Relaxed structures from a DFT study of BCl3 adsorbed on Ge(100)-(2×1), with one Cl on each dimer atom

They can include metastable forms and reference structures, such as a clean host or a free molecule. Learned potentials proposed many of the starting structures, and made any amorphous part.

A slab (BCl11Ge56H16), relaxed in r2SCAN+rVV10 with the first 32 atoms held:
84
Lattice="11.3135 0 0 0 11.3135 0 0 0 32" pbc="T T F"
H 3.676 0.848 5.005
H 9.331 0.846 5
H 4.809 1.98 5.005
H 10.467 1.982 5
H 0.846 3.675 5
H 6.505 3.676 5.005
H 1.982 4.811 5
H 7.637 4.809 5.005
H 3.675 6.503 5
H 9.333 6.505 5.005
H 4.811 7.639 5
H 10.465 7.637 5.005
H 0.848 9.333 5.005
H 6.503 9.331 5
H 1.98 10.465 5.005
H 7.639 10.467 5
Ge 2.828 0 5.937
Ge 8.485 0 5.937
Ge 0 2.828 5.937
Ge 5.657 2.828 5.937
Ge 2.828 5.657 5.937
Ge 8.485 5.657 5.937
Ge 0 8.485 5.937
Ge 5.657 8.485 5.937
Ge 1.414 1.414 7.351
Ge 7.071 1.414 7.351
Ge 4.243 4.243 7.351
Ge 9.899 4.243 7.351
Ge 1.414 7.071 7.351
Ge 7.071 7.071 7.351
Ge 4.243 9.899 7.351
Ge 9.899 9.899 7.351
Ge 11.294 0.019 8.758
Ge 2.809 2.848 8.757
Ge 8.505 2.808 8.757
Ge 0.02 5.637 8.757
Ge 5.637 5.676 8.758
Ge 2.847 8.467 8.758
Ge 8.466 8.505 8.758
Ge 5.676 11.294 8.757
Ge 4.242 1.412 10.092
Ge 7.071 4.242 10.092
Ge 9.902 7.072 10.092
Ge 1.413 9.899 10.096
Ge 9.9 1.413 10.244
Ge 1.413 4.242 10.242
Ge 4.242 7.071 10.242
Ge 7.071 9.9 10.242
Ge 2.828 0.001 11.47
Ge 5.657 2.825 11.463
Ge 8.488 5.657 11.462
Ge -0.001 8.484 11.471
Ge 8.486 -0.001 11.698
Ge 0 2.828 11.698
Ge 2.826 5.657 11.695
Ge 5.656 8.487 11.695
Ge 1.478 1.352 13.014
Ge 7.007 1.478 13.009
Ge 4.304 4.175 13
Ge 9.836 4.307 13.007
Ge 7.137 7.009 13
Ge 1.351 7.132 13.013
Ge 9.961 9.835 13.014
Ge 4.179 9.962 13.011
Ge 6.177 5.136 14.243
Ge 5.135 0.522 14.263
Ge 3.353 2.308 14.267
Ge 7.962 3.353 14.26
Ge 10.79 6.177 14.265
Ge 9.005 7.959 14.265
Ge 2.306 9.007 14.266
Ge 0.522 10.791 14.265
Cl 5.615 5.702 16.244
Cl 0.001 0 16.285
Cl 2.849 2.841 16.287
Cl 8.486 2.839 16.279
Cl 11.302 5.653 16.287
Cl 2.824 8.488 16.288
Cl 8.477 8.462 16.288
Cl 5.662 11.302 16.279
Cl 5.769 2.69 18.85
B 6.061 4.349 19.28
Cl 7.684 4.975 19.311
Cl 4.722 5.383 19.698

A slab (BCl11Ge56H16), relaxed in r2SCAN+rVV10 with the first 32 atoms held:
84
Lattice="11.3135 0 0 0 11.3135 0 0 0 32" pbc="T T F"
H 3.676 0.848 5.005
H 9.331 0.846 5
H 4.809 1.98 5.005
H 10.467 1.982 5
H 0.846 3.675 5
H 6.505 3.676 5.005
H 1.982 4.811 5
H 7.637 4.809 5.005
H 3.675 6.503 5
H 9.333 6.505 5.005
H 4.811 7.639 5
H 10.465 7.637 5.005
H 0.848 9.333 5.005
H 6.503 9.331 5
H 1.98 10.465 5.005
H 7.639 10.467 5
Ge 2.828 0 5.937
Ge 8.485 0 5.937
Ge 0 2.828 5.937
Ge 5.657 2.828 5.937
Ge 2.828 5.657 5.937
Ge 8.485 5.657 5.937
Ge 0 8.485 5.937
Ge 5.657 8.485 5.937
Ge 1.414 1.414 7.351
Ge 7.071 1.414 7.351
Ge 4.243 4.243 7.351
Ge 9.899 4.243 7.351
Ge 1.414 7.071 7.351
Ge 7.071 7.071 7.351
Ge 4.243 9.899 7.351
Ge 9.899 9.899 7.351
Ge 11.294 0.019 8.758
Ge 2.809 2.848 8.757
Ge 8.505 2.808 8.757
Ge 0.019 5.638 8.756
Ge 5.638 5.676 8.757
Ge 2.847 8.467 8.758
Ge 8.466 8.505 8.758
Ge 5.676 11.294 8.756
Ge 4.242 1.412 10.091
Ge 7.071 4.242 10.092
Ge 9.901 7.072 10.092
Ge 1.413 9.899 10.095
Ge 9.899 1.414 10.243
Ge 1.413 4.242 10.242
Ge 4.242 7.071 10.241
Ge 7.071 9.901 10.242
Ge 2.828 0 11.467
Ge 5.658 2.825 11.464
Ge 8.488 5.656 11.463
Ge -0.001 8.485 11.47
Ge 8.485 0 11.699
Ge 0 2.828 11.698
Ge 2.826 5.658 11.694
Ge 5.655 8.488 11.693
Ge 1.478 1.352 13.011
Ge 7.008 1.478 13.012
Ge 4.303 4.176 12.998
Ge 9.835 4.306 13.009
Ge 7.137 7.012 12.998
Ge 1.351 7.134 13.011
Ge 9.961 9.836 13.012
Ge 4.178 9.963 13.008
Ge 6.175 5.139 14.239
Ge 5.134 0.522 14.262
Ge 3.352 2.309 14.264
Ge 7.959 3.356 14.264
Ge 10.791 6.178 14.263
Ge 9.006 7.96 14.263
Ge 2.307 9.007 14.265
Ge 0.523 10.791 14.263
Cl 5.617 5.701 16.241
Cl 11.312 0.003 16.281
Cl 2.837 2.846 16.281
Cl 8.463 2.86 16.293
Cl 11.307 5.657 16.284
Cl 2.824 8.486 16.286
Cl 8.48 8.465 16.286
Cl 5.662 11.292 16.275
Cl 5.66 2.627 18.824
B 5.817 4.296 19.288
Cl 7.395 5.005 19.47
Cl 4.39 5.252 19.586

A slab (BCl11Ge56H16), relaxed in r2SCAN+rVV10 with the first 32 atoms held:
84
Lattice="11.3135 0 0 0 11.3135 0 0 0 32" pbc="T T F"
H 3.676 0.848 5.005
H 9.331 0.846 5
H 4.809 1.98 5.005
H 10.467 1.982 5
H 0.846 3.675 5
H 6.505 3.676 5.005
H 1.982 4.811 5
H 7.637 4.809 5.005
H 3.675 6.503 5
H 9.333 6.505 5.005
H 4.811 7.639 5
H 10.465 7.637 5.005
H 0.848 9.333 5.005
H 6.503 9.331 5
H 1.98 10.465 5.005
H 7.639 10.467 5
Ge 2.828 0 5.937
Ge 8.485 0 5.937
Ge 0 2.828 5.937
Ge 5.657 2.828 5.937
Ge 2.828 5.657 5.937
Ge 8.485 5.657 5.937
Ge 0 8.485 5.937
Ge 5.657 8.485 5.937
Ge 1.414 1.414 7.351
Ge 7.071 1.414 7.351
Ge 4.243 4.243 7.351
Ge 9.899 4.243 7.351
Ge 1.414 7.071 7.351
Ge 7.071 7.071 7.351
Ge 4.243 9.899 7.351
Ge 9.899 9.899 7.351
Ge 11.295 0.018 8.758
Ge 2.809 2.848 8.757
Ge 8.505 2.808 8.757
Ge 0.02 5.637 8.756
Ge 5.637 5.677 8.757
Ge 2.846 8.467 8.758
Ge 8.466 8.505 8.757
Ge 5.676 11.294 8.757
Ge 4.241 1.412 10.091
Ge 7.071 4.242 10.091
Ge 9.902 7.073 10.091
Ge 1.414 9.899 10.098
Ge 9.9 1.413 10.243
Ge 1.413 4.242 10.242
Ge 4.241 7.072 10.242
Ge 7.071 9.9 10.242
Ge 2.829 0.001 11.472
Ge 5.656 2.826 11.461
Ge 8.488 5.657 11.46
Ge -0.001 8.485 11.472
Ge 8.485 0 11.698
Ge 0 2.828 11.697
Ge 2.826 5.658 11.695
Ge 5.656 8.488 11.695
Ge 1.477 1.353 13.014
Ge 7.006 1.478 13.006
Ge 4.304 4.177 12.999
Ge 9.835 4.307 13.005
Ge 7.137 7.009 12.998
Ge 1.351 7.132 13.014
Ge 9.96 9.836 13.015
Ge 4.181 9.963 13.014
Ge 6.178 5.137 14.242
Ge 5.136 0.525 14.265
Ge 3.353 2.309 14.265
Ge 7.963 3.352 14.258
Ge 10.788 6.177 14.264
Ge 9.004 7.959 14.265
Ge 2.306 9.007 14.266
Ge 0.522 10.791 14.265
Cl 5.607 5.714 16.239
Cl 5.659 0.015 16.288
Cl 2.852 2.838 16.287
Cl 8.497 2.824 16.27
Cl 11.296 5.652 16.288
Cl 2.822 8.491 16.289
Cl 8.474 8.457 16.288
Cl 0.003 11.31 16.287
Cl 5.883 2.952 18.944
Cl 7.991 5.099 19.182
B 6.329 4.597 19.292
Cl 5.107 5.742 19.774

A slab (BCl11Ge56H16), relaxed in r2SCAN+rVV10 with the first 32 atoms held:
84
Lattice="11.3135 0 0 0 11.3135 0 0 0 32" pbc="T T F"
H 3.676 0.848 5.005
H 9.331 0.846 5
H 4.809 1.98 5.005
H 10.467 1.982 5
H 0.846 3.675 5
H 6.505 3.676 5.005
H 1.982 4.811 5
H 7.637 4.809 5.005
H 3.675 6.503 5
H 9.333 6.505 5.005
H 4.811 7.639 5
H 10.465 7.637 5.005
H 0.848 9.333 5.005
H 6.503 9.331 5
H 1.98 10.465 5.005
H 7.639 10.467 5
Ge 2.828 0 5.937
Ge 8.485 0 5.937
Ge 0 2.828 5.937
Ge 5.657 2.828 5.937
Ge 2.828 5.657 5.937
Ge 8.485 5.657 5.937
Ge 0 8.485 5.937
Ge 5.657 8.485 5.937
Ge 1.414 1.414 7.351
Ge 7.071 1.414 7.351
Ge 4.243 4.243 7.351
Ge 9.899 4.243 7.351
Ge 1.414 7.071 7.351
Ge 7.071 7.071 7.351
Ge 4.243 9.899 7.351
Ge 9.899 9.899 7.351
Ge 11.294 0.019 8.757
Ge 2.809 2.848 8.757
Ge 8.504 2.81 8.758
Ge 0.019 5.637 8.757
Ge 5.637 5.676 8.758
Ge 2.849 8.465 8.757
Ge 8.466 8.504 8.758
Ge 5.677 11.294 8.757
Ge 4.245 1.415 10.092
Ge 7.07 4.243 10.095
Ge 9.899 7.069 10.093
Ge 1.415 9.899 10.092
Ge 9.899 1.414 10.241
Ge 1.415 4.245 10.242
Ge 4.243 7.07 10.244
Ge 7.069 9.899 10.242
Ge 2.832 -0.001 11.463
Ge 5.656 2.828 11.47
Ge 8.484 5.657 11.468
Ge 0.002 8.482 11.465
Ge 8.483 0 11.694
Ge -0.001 2.831 11.693
Ge 2.829 5.657 11.699
Ge 5.657 8.485 11.699
Ge 1.481 1.355 12.998
Ge 7.008 1.477 13.011
Ge 4.305 4.178 13.013
Ge 9.835 4.305 13.008
Ge 7.135 7.008 13.013
Ge 1.352 7.135 13.013
Ge 9.959 9.832 13
Ge 4.179 9.963 13.011
Ge 0.519 10.796 14.24
Ge 5.135 0.521 14.265
Ge 3.35 2.303 14.264
Ge 7.964 3.349 14.265
Ge 6.179 5.134 14.265
Ge 10.791 6.177 14.262
Ge 9.009 7.964 14.267
Ge 2.302 9.013 14.265
Cl 11.288 0.048 16.245
Cl 5.657 -0.001 16.285
Cl 2.825 2.812 16.287
Cl 8.482 2.825 16.285
Cl 0.006 5.624 16.272
Cl 5.657 5.66 16.283
Cl 2.802 8.519 16.297
Cl 8.5 8.505 16.284
Cl 11.306 8.222 18.841
B 11.193 9.9 19.281
Cl 9.633 10.67 19.378
Cl 1.322 10.807 19.637
